Relaxed structures from a DFT study of F on O's site in amorphous In-Ga-Zn oxide (In:Ga:Zn = 2:2:1)

They can include metastable forms and reference structures, such as a clean host or a free molecule. Learned potentials proposed many of the starting structures, and made any amorphous part.

A periodic cell (FGa28In28O97Zn14, charge +1), relaxed in r2SCAN:
168
Lattice="12.9176 0 0 0 12.9176 0 0 0 12.9176" pbc="T T T"
O 7.618 7.839 0.038
O 4.916 0.807 0.121
O 0.838 11.435 0.229
Ga 8.533 11.553 0.192
Ga 9.171 3.458 0.433
Ga 1.384 6.825 0.406
In 1.095 0.573 0.459
O 3.93 3.764 0.593
O 0.91 2.617 0.73
In 4.381 5.858 0.658
In 9.112 6.515 0.757
O 1.89 8.562 0.788
Ga 11.796 11.044 0.851
O 11.843 0.037 1.041
O 10.68 2.358 1.002
In 12.23 3.985 1.07
O 9.92 10.691 1.068
O 7.684 12.915 1.08
O 12.568 6.27 1.153
Ga 3.692 9.343 1.292
O 4.69 11.138 1.435
O 7.671 2.779 1.477
O 10.161 4.775 1.489
O 4.851 7.818 1.492
Ga 6.65 7.989 1.619
O 2.387 5.787 1.69
Zn 4.102 0.164 1.763
In 2.407 3.553 1.953
O 2.256 0.497 2.273
O 7.512 6.412 2.256
O 10.125 7.671 2.329
Zn 9.278 9.402 2.335
Zn 1.139 9.249 2.495
O 12.421 10.276 2.455
O 7.32 9.395 2.574
In 11.181 1.134 2.739
In 6.925 4.307 2.7
O 5.039 5.115 2.754
Ga 11.739 6.921 2.758
In 7.398 1.057 2.86
O 0.556 4.172 2.853
O 2.925 9.782 2.917
In 6.013 11.015 3.022
O 5.413 0.357 3.178
Zn 10.197 4.376 3.398
O 9.329 0.718 3.505
O 0.308 7.731 3.668
O 3.242 2.635 3.832
In 1.65 6.07 3.782
O 11.263 2.84 3.865
O 9.865 10.462 3.913
Ga 2.131 1.148 3.967
O 11.491 5.662 4.108
Zn 8.169 6.777 4.077
Ga 11.753 10.726 4.069
O 6.765 2.653 4.18
O 8.454 4.734 4.153
O 3.36 7.204 4.177
Ga 4.84 6.16 4.257
O 7.438 11.874 4.294
Zn 5.021 1.777 4.448
O 11.761 12.582 4.373
Ga 9.239 12.139 4.495
Ga 12.813 3.607 4.591
O 6.271 7.26 4.666
O 0.627 1.724 4.836
In 3.51 9.209 4.835
O 5.152 10.45 4.833
O 1.456 4.51 5.186
F 2.621 12.871 5.333
O 9.356 7.389 5.387
O 11.723 9.739 5.609
O 1.658 9.798 5.556
In 8.144 3.382 5.722
In 9.499 9.361 5.737
Zn 3.182 3.581 5.753
O 4.518 5.106 5.79
Ga 12.524 0.553 5.861
Zn 10.618 5.895 5.885
In 0.226 8.213 5.984
In 6.493 11.379 6.143
O 4.436 1.833 6.278
O 11.989 4.131 6.342
O 9.542 11.719 6.254
O 1.677 6.794 6.382
Ga 6.262 7.941 6.36
O 9.514 2.043 6.491
O 6.974 0.48 6.609
O 7.413 9.394 6.653
O 4.51 8.473 6.871
O 9.359 4.746 7.004
O 0.009 12.024 7.045
Ga 1.273 10.654 7.137
O 6.6 3.564 7.165
O 11.826 6.889 7.161
O 12.027 1.532 7.334
In 0.765 5.028 7.31
Ga 5.558 5.062 7.319
O 6.864 6.415 7.296
In 3.532 0.317 7.425
Ga 10.825 3.071 7.352
Zn 11.178 11.059 7.38
Ga 6.049 1.853 7.508
In 8.939 0.336 7.624
O 2.478 3.748 7.553
In 3.243 6.978 7.749
O 10.111 9.461 7.798
O 2.718 11.377 7.94
O 5.35 11.492 7.871
O 0.527 9.193 7.975
Ga 8.332 5.659 8.262
Ga 10.747 7.788 8.323
O 4.643 5.782 8.721
In 8.125 9.272 8.728
O 4.887 1.21 8.815
O 9.056 7.255 8.781
In 4.173 10.131 8.845
O 8.001 11.427 8.813
O 10.655 12.372 8.816
O 1.987 1.045 8.882
O 7.699 1.46 8.926
In 12.563 0.386 9.039
O 1.682 6.247 9.006
Ga 2.053 2.935 9.117
O 10.458 3.214 9.176
O 0.343 3.727 9.183
In 6.34 12.688 9.373
O 7.731 4.655 9.7
In 0.666 7.905 9.663
O 3.758 8.284 9.658
Zn 8.628 2.871 9.883
O 11.569 8.093 9.929
O 6.551 8.668 10.043
Zn 5.373 7.005 10.114
Zn 9.422 11.6 10.136
O 0.792 11.918 10.2
Ga 11.909 3.303 10.337
Ga 2.479 12.735 10.317
O 4.019 11.675 10.402
O 2.857 3.619 10.607
O 12.131 1.492 10.824
Zn 2.201 5.41 10.756
O 9.098 9.595 10.752
O 1.591 9.29 10.871
O 6.713 12.666 11.325
Ga 6.859 4.673 11.376
Ga 10.666 8.839 11.379
O 6.051 2.998 11.51
O 0.657 6.522 11.547
Ga 3.129 8.484 11.481
Ga 0.604 10.651 11.531
Ga 7.462 9.037 11.624
O 5.631 5.969 11.735
O 2.474 0.888 11.794
O 8.934 2.272 11.827
O 9.639 12.313 11.837
In 4.007 2.443 11.916
O 11.612 4.202 11.905
Zn 11.771 6.115 11.964
O 3.075 6.72 12.062
O 11.825 10.094 12.067
O 10.365 7.3 12.241
In 10.698 1.066 12.266
In 5.197 11.563 12.303
O 4.18 9.621 12.384
In 6.986 1.432 12.537
O 8.215 4.875 12.618
O 7.086 10.482 12.66

A periodic cell (FGa28In28O97Zn14, charge +1), relaxed in HSE06:
168
Lattice="12.9176 0 0 0 12.9176 0 0 0 12.9176" pbc="T T T"
O 4.904 0.814 0.123
O 7.669 7.873 0.073
O 0.814 11.465 0.209
Ga 8.543 11.571 0.183
Ga 9.154 3.46 0.42
Ga 1.383 6.825 0.411
In 1.081 0.578 0.513
O 3.897 3.784 0.601
In 4.383 5.861 0.663
In 9.135 6.515 0.739
O 0.873 2.606 0.804
O 1.911 8.563 0.755
Ga 11.79 11.06 0.853
O 7.7 0.051 1.024
O 11.833 0.053 1.05
O 10.644 2.35 1.002
In 12.204 3.976 1.088
O 12.573 6.26 1.149
O 9.916 10.723 1.082
Ga 3.727 9.333 1.299
O 7.659 2.821 1.475
O 10.159 4.769 1.481
O 4.878 7.809 1.477
O 4.731 11.127 1.457
Ga 6.673 7.978 1.633
O 2.382 5.793 1.688
Zn 4.128 0.152 1.78
In 2.381 3.583 1.951
O 7.543 6.401 2.244
O 2.268 0.463 2.283
O 10.147 7.682 2.287
Zn 9.279 9.408 2.333
Zn 1.144 9.26 2.473
O 12.425 10.297 2.454
O 7.311 9.402 2.576
In 11.126 1.116 2.741
In 6.938 4.326 2.714
O 5.062 5.115 2.741
In 7.396 1.109 2.792
Ga 11.738 6.919 2.752
O 0.544 4.203 2.858
O 2.942 9.735 2.91
In 6.005 11.002 3.08
O 5.464 0.36 3.179
Zn 10.188 4.376 3.393
O 9.277 0.645 3.482
O 0.307 7.728 3.65
O 3.227 2.644 3.795
O 11.257 2.83 3.838
In 1.624 6.073 3.764
Ga 2.1 1.178 3.939
O 9.868 10.45 3.929
O 11.486 5.655 4.095
Zn 8.177 6.765 4.08
Ga 11.748 10.75 4.067
O 6.781 2.651 4.18
O 8.453 4.723 4.168
O 3.35 7.151 4.155
Ga 4.84 6.135 4.256
O 11.798 12.603 4.34
Zn 5.02 1.798 4.428
O 7.397 11.745 4.42
Ga 9.165 12.096 4.512
Ga 12.793 3.625 4.584
O 6.286 7.216 4.644
O 0.623 1.758 4.839
In 3.503 9.138 4.83
O 5.068 10.459 4.849
O 1.438 4.533 5.181
F 2.587 0.011 5.325
O 9.399 7.396 5.346
O 1.674 9.798 5.523
O 11.748 9.76 5.609
In 8.123 3.407 5.745
Zn 3.165 3.615 5.736
In 9.517 9.35 5.745
Ga 12.519 0.568 5.841
O 4.544 5.068 5.777
Zn 10.634 5.91 5.887
In 0.249 8.246 6.006
In 6.384 11.247 6.226
O 9.625 11.76 6.243
O 4.421 1.877 6.26
O 11.98 4.138 6.343
Ga 6.277 7.875 6.348
O 1.671 6.808 6.402
O 9.462 2.041 6.507
O 7.444 9.317 6.633
O 6.888 0.311 6.729
O 4.506 8.345 6.745
O 9.359 4.745 7.007
O 0.071 12.058 7.017
Ga 1.349 10.706 7.08
O 6.571 3.51 7.174
O 11.834 6.932 7.157
O 12.004 1.536 7.314
Ga 10.799 3.073 7.337
In 0.761 5.046 7.292
Ga 5.55 5.032 7.326
O 6.877 6.352 7.271
In 3.352 0.517 7.403
Zn 11.224 11.055 7.354
Ga 6.041 1.791 7.511
O 2.424 3.71 7.543
In 8.947 0.296 7.621
In 3.249 7.005 7.761
O 10.11 9.469 7.785
O 2.839 11.455 7.804
O 0.646 9.245 7.968
O 5.639 11.014 8.148
Ga 8.34 5.661 8.273
Ga 10.735 7.804 8.321
O 4.876 1.038 8.747
O 4.644 5.795 8.709
In 8.089 9.304 8.721
O 9.053 7.264 8.761
O 8.153 11.442 8.825
O 10.72 12.355 8.8
O 1.936 1.109 8.927
O 7.691 1.443 8.899
In 12.55 0.414 9.027
O 1.686 6.269 9.001
In 4.029 10.216 9.018
Ga 2.001 3.006 9.154
O 10.443 3.222 9.162
O 0.309 3.789 9.199
In 6.416 12.597 9.307
In 0.689 7.936 9.641
O 7.72 4.652 9.696
O 3.737 8.303 9.685
Zn 8.611 2.864 9.856
O 11.602 8.129 9.897
Zn 5.375 7.016 10.13
O 6.628 8.591 10.08
Zn 9.56 11.549 10.147
O 0.779 11.956 10.195
Ga 11.876 3.319 10.333
Ga 2.422 12.825 10.391
O 3.876 11.702 10.507
O 2.863 3.646 10.615
O 12.094 1.51 10.805
Zn 2.217 5.451 10.757
O 9.139 9.586 10.75
O 1.588 9.322 10.864
O 6.62 12.676 11.275
Ga 6.862 4.678 11.378
Ga 10.696 8.82 11.368
O 6.032 3.009 11.517
O 0.673 6.559 11.548
Ga 3.088 8.492 11.537
Ga 0.586 10.678 11.517
Ga 7.512 9.034 11.633
O 2.418 0.984 11.843
O 8.914 2.275 11.816
O 5.634 5.962 11.754
O 9.64 12.339 11.831
In 3.999 2.47 11.948
O 11.624 4.193 11.918
Zn 11.804 6.101 11.974
O 3.088 6.722 12.074
O 11.82 10.105 12.064
O 10.384 7.28 12.21
In 10.689 1.084 12.264
In 5.194 11.565 12.319
O 4.184 9.629 12.391
In 6.971 1.417 12.466
O 8.236 4.887 12.592
O 7.11 10.51 12.614

A periodic cell (FGa28In28O97Zn14, charge -1), relaxed in r2SCAN:
168
Lattice="12.9176 0 0 0 12.9176 0 0 0 12.9176" pbc="T T T"
O 5 0.791 0.007
O 7.619 7.862 0.094
O 0.844 11.522 0.245
In 1.026 0.706 0.25
Ga 8.581 11.529 0.272
Ga 1.386 6.822 0.417
O 0.858 2.78 0.473
Ga 9.169 3.476 0.483
O 3.956 3.789 0.538
In 4.406 5.868 0.658
In 9.121 6.553 0.767
O 1.902 8.554 0.809
Ga 11.849 11.096 0.94
O 7.73 0.039 1.043
In 12.167 4.009 1.045
O 10.681 2.393 1.13
O 12.55 6.299 1.134
O 11.893 0.092 1.169
O 9.967 10.698 1.153
Ga 3.716 9.36 1.302
O 4.702 11.158 1.415
O 7.701 2.827 1.533
O 10.142 4.832 1.529
O 4.873 7.832 1.512
Zn 4.145 0.207 1.647
O 2.386 5.768 1.68
Ga 6.671 8.023 1.687
In 2.351 3.53 1.803
O 2.347 0.864 1.901
O 7.543 6.446 2.302
O 10.165 7.692 2.327
Zn 9.311 9.414 2.418
Zn 1.151 9.222 2.522
O 12.451 10.277 2.525
O 7.334 9.46 2.607
O 5.064 5.146 2.723
In 7.529 1.101 2.841
O 0.498 4.163 2.781
In 6.93 4.318 2.754
Ga 11.752 6.904 2.778
O 2.934 9.798 2.91
O 5.514 0.408 3.019
In 11.406 1.127 3.006
In 6.015 11.107 3.033
Zn 10.114 4.436 3.434
O 9.45 0.595 3.455
Ga 2.109 1.228 3.684
O 3.221 2.737 3.672
O 0.34 7.684 3.654
In 1.664 6.01 3.786
O 11.097 2.909 3.992
O 9.903 10.451 4
O 11.512 5.647 4.148
Zn 8.146 6.771 4.147
O 3.34 7.206 4.139
Zn 4.963 1.813 4.222
O 6.788 2.616 4.226
O 8.39 4.75 4.243
Ga 4.822 6.171 4.237
Ga 11.823 10.69 4.183
O 0.451 1.678 4.322
O 7.419 11.929 4.379
Ga 12.714 3.655 4.513
F 2.959 12.751 4.461
Ga 9.237 12.117 4.559
O 11.929 12.484 4.582
O 6.252 7.261 4.665
In 3.487 9.226 4.829
O 5.136 10.463 4.813
O 1.396 4.409 5.149
O 9.402 7.341 5.4
O 1.595 9.792 5.505
O 11.729 9.585 5.643
Zn 3.146 3.582 5.658
O 4.515 5.052 5.712
In 9.522 9.31 5.778
Ga 0.136 0.444 5.944
In 8.075 3.412 5.851
O 4.25 1.855 6.015
Zn 10.629 5.852 5.978
In 0.262 8.13 5.982
In 6.42 11.314 6.195
O 1.656 6.65 6.3
O 9.499 11.751 6.321
O 11.955 4.132 6.396
Ga 6.218 7.923 6.37
O 9.471 2.037 6.534
O 7.44 9.324 6.598
O 6.795 0.39 6.828
O 4.448 8.443 6.775
In 2.758 0.579 7.012
O 9.262 4.788 7.042
O 6.411 3.47 7.213
O 11.808 6.94 7.25
Ga 1.351 10.557 7.186
O 12.168 1.438 7.283
Ga 5.629 1.794 7.274
Ga 10.936 2.883 7.333
In 0.78 4.942 7.326
Ga 5.441 5.052 7.316
O 6.785 6.381 7.305
O 12.886 11.772 7.299
O 2.434 3.596 7.521
Zn 11.065 11.15 7.47
In 8.904 0.366 7.704
O 2.847 11.428 7.744
In 3.086 7.158 7.784
O 10.059 9.511 7.828
O 1.2 8.884 7.991
O 5.756 10.924 8.128
Ga 8.282 5.723 8.289
Ga 10.679 7.844 8.365
O 4.6 0.999 8.571
O 4.524 5.853 8.666
In 8.004 9.406 8.73
O 8.992 7.322 8.804
O 8.114 11.503 8.834
In 4.059 10.173 8.873
O 10.647 12.476 8.916
O 1.801 1.078 9.001
O 1.649 6.176 9.008
In 12.572 0.355 9.111
O 7.792 1.391 9.124
Ga 2.036 2.931 9.173
O 10.524 3.088 9.152
In 6.277 12.721 9.206
O 0.345 3.735 9.264
O 7.774 4.675 9.727
O 3.765 8.289 9.692
In 0.646 7.819 9.751
Zn 8.677 2.89 9.87
O 11.593 8.302 9.895
Zn 5.362 6.997 10.079
O 6.598 8.596 10.108
Zn 9.378 11.718 10.227
O 0.85 11.873 10.237
Ga 2.52 12.766 10.27
Ga 11.904 3.258 10.39
O 3.963 11.635 10.43
O 2.958 3.643 10.566
Zn 2.258 5.403 10.751
O 9.1 9.652 10.798
O 12.174 1.467 10.973
O 1.559 9.23 10.955
O 6.687 12.591 11.179
Ga 6.888 4.68 11.389
Ga 10.674 8.916 11.407
O 6.114 2.989 11.481
Ga 3.143 8.48 11.495
O 0.645 6.476 11.556
Ga 0.635 10.648 11.59
O 2.534 0.945 11.729
O 5.626 5.955 11.712
Ga 7.497 9.039 11.656
O 8.972 2.294 11.878
In 4.08 2.452 11.888
O 11.479 4.225 11.889
O 9.685 12.328 11.941
Zn 11.747 6.124 11.991
O 3.067 6.714 12.075
O 10.345 7.329 12.189
O 11.857 10.105 12.162
In 5.228 11.539 12.257
In 10.705 1.089 12.423
In 7.058 1.345 12.382
O 4.205 9.605 12.395
O 8.217 4.9 12.651
O 7.121 10.496 12.698

A periodic cell (FGa28In28O97Zn14, charge -1), relaxed in HSE06:
168
Lattice="12.9176 0 0 0 12.9176 0 0 0 12.9176" pbc="T T T"
O 4.999 0.793 0.007
O 7.646 7.89 0.102
O 0.806 11.516 0.245
In 1.04 0.677 0.329
Ga 8.589 11.56 0.255
Ga 1.386 6.824 0.419
Ga 9.161 3.482 0.467
O 3.924 3.802 0.543
O 0.845 2.734 0.571
In 4.402 5.869 0.654
In 9.128 6.552 0.754
O 1.913 8.552 0.801
Ga 11.836 11.1 0.945
O 7.766 0.103 0.988
O 10.66 2.388 1.104
In 12.158 3.988 1.065
O 12.559 6.29 1.136
O 11.881 0.099 1.179
O 9.955 10.739 1.164
Ga 3.731 9.347 1.307
O 4.736 11.139 1.43
O 7.704 2.876 1.54
O 10.147 4.829 1.512
O 4.888 7.822 1.494
Zn 4.176 0.189 1.659
O 2.386 5.775 1.677
Ga 6.682 8.016 1.683
In 2.344 3.555 1.825
O 2.36 0.769 1.944
O 7.558 6.444 2.291
O 10.176 7.71 2.284
Zn 9.308 9.425 2.41
Zn 1.15 9.232 2.512
O 12.446 10.287 2.528
O 7.324 9.459 2.6
O 5.081 5.154 2.72
In 7.531 1.142 2.783
O 0.499 4.197 2.794
In 6.94 4.338 2.768
Ga 11.743 6.909 2.767
O 2.945 9.767 2.911
O 5.561 0.397 3.021
In 11.363 1.095 3.002
In 6.002 11.081 3.074
Zn 10.131 4.426 3.422
O 9.406 0.581 3.466
O 3.228 2.723 3.638
O 0.335 7.68 3.645
Ga 2.133 1.208 3.702
In 1.643 6.018 3.77
O 11.143 2.895 3.937
O 9.899 10.454 4.007
O 11.477 5.67 4.134
O 3.327 7.18 4.147
Zn 4.982 1.82 4.207
O 6.805 2.622 4.214
O 8.406 4.74 4.241
Ga 4.814 6.159 4.242
Zn 8.134 6.763 4.15
Ga 11.815 10.707 4.184
O 0.5 1.692 4.371
O 7.391 11.842 4.439
Ga 12.759 3.61 4.516
F 2.981 12.739 4.484
Ga 9.186 12.098 4.561
O 11.962 12.503 4.559
O 6.247 7.241 4.668
In 3.478 9.195 4.831
O 5.111 10.439 4.834
O 1.42 4.428 5.138
O 9.388 7.372 5.381
O 1.607 9.769 5.518
O 11.734 9.593 5.633
Zn 3.152 3.583 5.664
O 4.532 5.037 5.714
In 9.524 9.32 5.782
In 8.079 3.42 5.85
Ga 0.158 0.454 5.957
O 4.246 1.856 5.994
Zn 10.617 5.875 5.954
In 0.26 8.137 5.995
In 6.381 11.274 6.23
O 1.644 6.66 6.335
O 9.529 11.771 6.312
O 11.985 4.111 6.373
Ga 6.217 7.905 6.371
O 9.468 2.052 6.542
O 7.429 9.31 6.622
O 4.444 8.394 6.748
O 6.788 0.36 6.845
In 2.764 0.575 7.049
O 9.26 4.801 7.023
Ga 5.623 1.783 7.239
O 6.411 3.457 7.199
O 11.793 6.948 7.223
Ga 1.352 10.556 7.182
O 12.167 1.435 7.291
Ga 10.949 2.888 7.321
In 0.791 4.943 7.315
Ga 5.45 5.047 7.319
O 6.791 6.369 7.304
O 12.895 11.777 7.285
O 2.426 3.598 7.528
Zn 11.078 11.147 7.457
In 8.915 0.357 7.687
In 3.095 7.158 7.794
O 10.063 9.506 7.819
O 2.84 11.415 7.76
O 1.152 8.899 7.995
O 5.722 10.921 8.158
Ga 8.29 5.721 8.284
Ga 10.685 7.844 8.357
O 4.606 0.984 8.536
O 4.534 5.864 8.661
In 8.015 9.39 8.733
O 9.002 7.318 8.792
O 8.113 11.481 8.818
In 4.028 10.219 8.942
O 10.65 12.471 8.897
O 1.796 1.09 9.039
O 1.656 6.196 9.015
In 12.561 0.358 9.107
O 7.835 1.362 9.129
O 10.529 3.138 9.129
Ga 2.026 2.942 9.18
In 6.301 12.727 9.168
O 0.347 3.759 9.258
O 7.764 4.672 9.714
O 3.76 8.318 9.704
Zn 8.689 2.896 9.846
In 0.654 7.829 9.753
O 11.599 8.28 9.888
Zn 5.361 7.01 10.094
O 6.623 8.591 10.116
Zn 9.394 11.705 10.204
O 0.813 11.893 10.26
Ga 2.472 12.792 10.329
Ga 11.902 3.274 10.373
O 3.896 11.647 10.488
O 2.948 3.636 10.579
Zn 2.27 5.414 10.748
O 9.116 9.645 10.792
O 12.128 1.483 10.931
O 1.549 9.245 10.956
O 6.628 12.599 11.144
Ga 6.889 4.679 11.384
Ga 10.679 8.892 11.397
O 6.093 2.997 11.49
Ga 3.125 8.493 11.514
O 0.658 6.498 11.562
Ga 0.602 10.647 11.59
O 5.632 5.951 11.721
Ga 7.513 9.054 11.658
O 2.504 0.967 11.781
O 8.959 2.302 11.863
In 4.065 2.459 11.915
O 11.528 4.215 11.897
O 9.692 12.341 11.916
Zn 11.768 6.112 12.011
O 3.079 6.723 12.073
O 10.353 7.31 12.177
O 11.838 10.091 12.168
In 7.049 1.339 12.316
In 5.22 11.543 12.263
In 10.698 1.103 12.401
O 4.198 9.615 12.403
O 8.236 4.91 12.622
O 7.137 10.531 12.666
